Relaxed structures from a DFT study of a single Ir adatom at a B step (with a triangular microfacet), with Ru in every second site of its edge, of Ir(111)

They can include metastable forms and reference structures, such as a clean host or a free molecule. Learned potentials proposed many of the starting structures, and made any amorphous part.

A clean slab (Ir94Ru2, net moment 1.8 μB), relaxed in r2SCAN+rVV10 with the first 48 atoms held:
96
Lattice="10.8442 0 0 0 12.7159 0 0 0 24.9" pbc="T T F"
Ir 0 4.624 2
Ir 2.711 4.624 2
Ir 5.422 4.624 2
Ir 8.133 4.624 2
Ir 1.356 6.936 2.409
Ir 4.067 6.936 2.409
Ir 6.778 6.936 2.409
Ir 9.489 6.936 2.409
Ir 0 9.248 2.817
Ir 2.711 9.248 2.817
Ir 5.422 9.248 2.817
Ir 8.133 9.248 2.817
Ir 1.356 11.56 3.226
Ir 4.067 11.56 3.226
Ir 6.778 11.56 3.226
Ir 9.489 11.56 3.226
Ir 0 1.156 3.635
Ir 2.711 1.156 3.635
Ir 5.422 1.156 3.635
Ir 8.133 1.156 3.635
Ir 1.356 3.468 4.043
Ir 4.067 3.468 4.043
Ir 6.778 3.468 4.043
Ir 9.489 3.468 4.043
Ir 0 5.78 4.452
Ir 2.711 5.78 4.452
Ir 5.422 5.78 4.452
Ir 8.133 5.78 4.452
Ir 1.356 8.092 4.861
Ir 4.067 8.092 4.861
Ir 6.778 8.092 4.861
Ir 9.489 8.092 4.861
Ir 0 10.404 5.27
Ir 2.711 10.404 5.27
Ir 5.422 10.404 5.27
Ir 8.133 10.404 5.27
Ir 1.356 0 5.678
Ir 4.067 0 5.678
Ir 6.778 0 5.678
Ir 9.489 0 5.678
Ir 0 2.312 6.087
Ir 2.711 2.312 6.087
Ir 5.422 2.312 6.087
Ir 8.133 2.312 6.087
Ir 1.356 4.624 6.496
Ir 4.067 4.624 6.496
Ir 6.778 4.624 6.496
Ir 9.489 4.624 6.496
Ir 0 6.926 6.874
Ir 2.711 6.926 6.874
Ir 5.422 6.926 6.874
Ir 8.133 6.926 6.874
Ir 1.356 9.236 7.29
Ir 4.067 9.23 7.302
Ir 6.778 9.236 7.29
Ir 9.489 9.23 7.302
Ir 0 11.555 7.683
Ir 2.712 11.555 7.683
Ir 5.422 11.555 7.683
Ir 8.134 11.555 7.683
Ir 1.356 1.141 8.115
Ir 4.067 1.142 8.118
Ir 6.778 1.141 8.115
Ir 9.489 1.142 8.118
Ir 0 3.439 8.496
Ir 2.712 3.439 8.496
Ir 5.422 3.439 8.496
Ir 8.134 3.439 8.496
Ir 1.356 5.774 8.906
Ir 4.067 5.784 8.933
Ir 6.778 5.774 8.906
Ir 9.489 5.784 8.933
Ir -0.001 8.137 9.425
Ir 2.712 8.137 9.425
Ir 5.421 8.137 9.425
Ir 8.134 8.137 9.425
Ir 1.356 10.431 9.703
Ir 4.067 10.43 9.706
Ir 6.778 10.431 9.703
Ir 9.489 10.43 9.706
Ir 0.002 12.712 10.11
Ir 2.71 12.712 10.11
Ir 5.424 12.712 10.11
Ir 8.132 12.712 10.11
Ir 1.356 2.293 10.508
Ir 4.067 2.316 10.509
Ir 6.778 2.293 10.508
Ir 9.489 2.316 10.509
Ir 0.004 4.591 10.903
Ir 2.708 4.591 10.903
Ir 5.426 4.591 10.903
Ir 8.13 4.591 10.903
Ir 1.356 6.805 11.252
Ru 4.067 6.82 11.262
Ir 6.778 6.805 11.252
Ru 9.489 6.82 11.262

A clean slab (Ir94Ru2), relaxed in PBEsol with the first 48 atoms held:
96
Lattice="10.834 0 0 0 12.704 0 0 0 24.8766" pbc="T T F"
Ir 0 4.62 1.998
Ir 2.709 4.62 1.998
Ir 5.417 4.62 1.998
Ir 8.126 4.62 1.998
Ir 1.354 6.929 2.406
Ir 4.063 6.929 2.406
Ir 6.771 6.929 2.406
Ir 9.48 6.929 2.406
Ir 0 9.239 2.815
Ir 2.709 9.239 2.815
Ir 5.417 9.239 2.815
Ir 8.126 9.239 2.815
Ir 1.354 11.549 3.223
Ir 4.063 11.549 3.223
Ir 6.771 11.549 3.223
Ir 9.48 11.549 3.223
Ir 0 1.155 3.631
Ir 2.709 1.155 3.631
Ir 5.417 1.155 3.631
Ir 8.126 1.155 3.631
Ir 1.354 3.465 4.04
Ir 4.063 3.465 4.04
Ir 6.771 3.465 4.04
Ir 9.48 3.465 4.04
Ir 0 5.775 4.448
Ir 2.709 5.775 4.448
Ir 5.417 5.775 4.448
Ir 8.126 5.775 4.448
Ir 1.354 8.084 4.856
Ir 4.063 8.084 4.856
Ir 6.771 8.084 4.856
Ir 9.48 8.084 4.856
Ir 0 10.394 5.265
Ir 2.709 10.394 5.265
Ir 5.417 10.394 5.265
Ir 8.126 10.394 5.265
Ir 1.354 0 5.673
Ir 4.063 0 5.673
Ir 6.771 0 5.673
Ir 9.48 0 5.673
Ir 0 2.31 6.081
Ir 2.709 2.31 6.081
Ir 5.417 2.31 6.081
Ir 8.126 2.31 6.081
Ir 1.354 4.62 6.49
Ir 4.063 4.62 6.49
Ir 6.771 4.62 6.49
Ir 9.48 4.62 6.49
Ir -0.001 6.921 6.868
Ir 2.709 6.921 6.868
Ir 5.416 6.921 6.868
Ir 8.126 6.921 6.868
Ir 1.354 9.227 7.287
Ir 4.063 9.222 7.296
Ir 6.771 9.227 7.287
Ir 9.48 9.222 7.296
Ir 0 11.545 7.677
Ir 2.708 11.545 7.677
Ir 5.417 11.545 7.677
Ir 8.125 11.545 7.677
Ir 1.354 1.143 8.107
Ir 4.063 1.141 8.107
Ir 6.771 1.143 8.107
Ir 9.48 1.141 8.107
Ir 0 3.438 8.488
Ir 2.709 3.438 8.488
Ir 5.417 3.438 8.488
Ir 8.126 3.438 8.488
Ir 1.354 5.769 8.895
Ir 4.063 5.778 8.916
Ir 6.771 5.769 8.895
Ir 9.48 5.778 8.916
Ir 2.714 8.124 9.419
Ir 5.412 8.124 9.419
Ir 8.131 8.124 9.419
Ir 10.829 8.124 9.419
Ir 1.354 10.418 9.691
Ir 4.063 10.424 9.696
Ir 6.771 10.418 9.691
Ir 9.48 10.424 9.696
Ir 0.001 12.702 10.098
Ir 2.708 12.702 10.098
Ir 5.418 12.702 10.098
Ir 8.125 12.702 10.098
Ir 1.354 2.297 10.497
Ir 4.063 2.311 10.498
Ir 6.771 2.297 10.497
Ir 9.48 2.311 10.498
Ir 2.713 4.593 10.888
Ir 5.412 4.593 10.888
Ir 8.13 4.593 10.888
Ir 10.829 4.593 10.888
Ir 1.354 6.799 11.245
Ru 4.063 6.804 11.244
Ir 6.771 6.799 11.245
Ru 9.48 6.804 11.244

A clean slab (Ir94Ru2), relaxed in RPBE with the first 48 atoms held:
96
Lattice="10.9924 0 0 0 12.8898 0 0 0 25.2404" pbc="T T F"
Ir 0 4.687 2.027
Ir 2.748 4.687 2.027
Ir 5.496 4.687 2.027
Ir 8.244 4.687 2.027
Ir 1.374 7.031 2.442
Ir 4.122 7.031 2.442
Ir 6.87 7.031 2.442
Ir 9.618 7.031 2.442
Ir 0 9.374 2.856
Ir 2.748 9.374 2.856
Ir 5.496 9.374 2.856
Ir 8.244 9.374 2.856
Ir 1.374 11.718 3.27
Ir 4.122 11.718 3.27
Ir 6.87 11.718 3.27
Ir 9.618 11.718 3.27
Ir 0 1.172 3.685
Ir 2.748 1.172 3.685
Ir 5.496 1.172 3.685
Ir 8.244 1.172 3.685
Ir 1.374 3.515 4.099
Ir 4.122 3.515 4.099
Ir 6.87 3.515 4.099
Ir 9.618 3.515 4.099
Ir 0 5.859 4.513
Ir 2.748 5.859 4.513
Ir 5.496 5.859 4.513
Ir 8.244 5.859 4.513
Ir 1.374 8.203 4.927
Ir 4.122 8.203 4.927
Ir 6.87 8.203 4.927
Ir 9.618 8.203 4.927
Ir 0 10.546 5.342
Ir 2.748 10.546 5.342
Ir 5.496 10.546 5.342
Ir 8.244 10.546 5.342
Ir 1.374 0 5.756
Ir 4.122 0 5.756
Ir 6.87 0 5.756
Ir 9.618 0 5.756
Ir 0 2.344 6.17
Ir 2.748 2.344 6.17
Ir 5.496 2.344 6.17
Ir 8.244 2.344 6.17
Ir 1.374 4.687 6.585
Ir 4.122 4.687 6.585
Ir 6.87 4.687 6.585
Ir 9.618 4.687 6.585
Ir -0.001 7.02 6.965
Ir 2.749 7.02 6.965
Ir 5.495 7.02 6.965
Ir 8.245 7.02 6.965
Ir 1.374 9.36 7.39
Ir 4.122 9.354 7.4
Ir 6.87 9.36 7.39
Ir 9.618 9.354 7.4
Ir 0 11.714 7.784
Ir 2.748 11.714 7.784
Ir 5.497 11.714 7.784
Ir 8.244 11.714 7.784
Ir 1.374 1.161 8.224
Ir 4.122 1.158 8.224
Ir 6.87 1.161 8.224
Ir 9.618 1.158 8.224
Ir 0 3.488 8.608
Ir 2.749 3.488 8.608
Ir 5.496 3.488 8.608
Ir 8.245 3.488 8.608
Ir 1.374 5.856 9.023
Ir 4.122 5.865 9.046
Ir 6.87 5.856 9.023
Ir 9.618 5.865 9.046
Ir 2.754 8.248 9.564
Ir 5.491 8.248 9.564
Ir 8.25 8.248 9.564
Ir 10.987 8.248 9.564
Ir 1.374 10.573 9.829
Ir 4.122 10.579 9.834
Ir 6.87 10.573 9.829
Ir 9.618 10.579 9.834
Ir 0.001 12.887 10.244
Ir 2.748 12.887 10.244
Ir 5.497 12.887 10.244
Ir 8.244 12.887 10.244
Ir 1.374 2.331 10.649
Ir 4.122 2.346 10.649
Ir 6.87 2.331 10.649
Ir 9.618 2.346 10.649
Ir 2.753 4.658 11.046
Ir 5.492 4.658 11.046
Ir 8.249 4.658 11.046
Ir 10.988 4.658 11.046
Ir 1.374 6.894 11.411
Ru 4.122 6.9 11.411
Ir 6.87 6.894 11.411
Ru 9.618 6.9 11.411
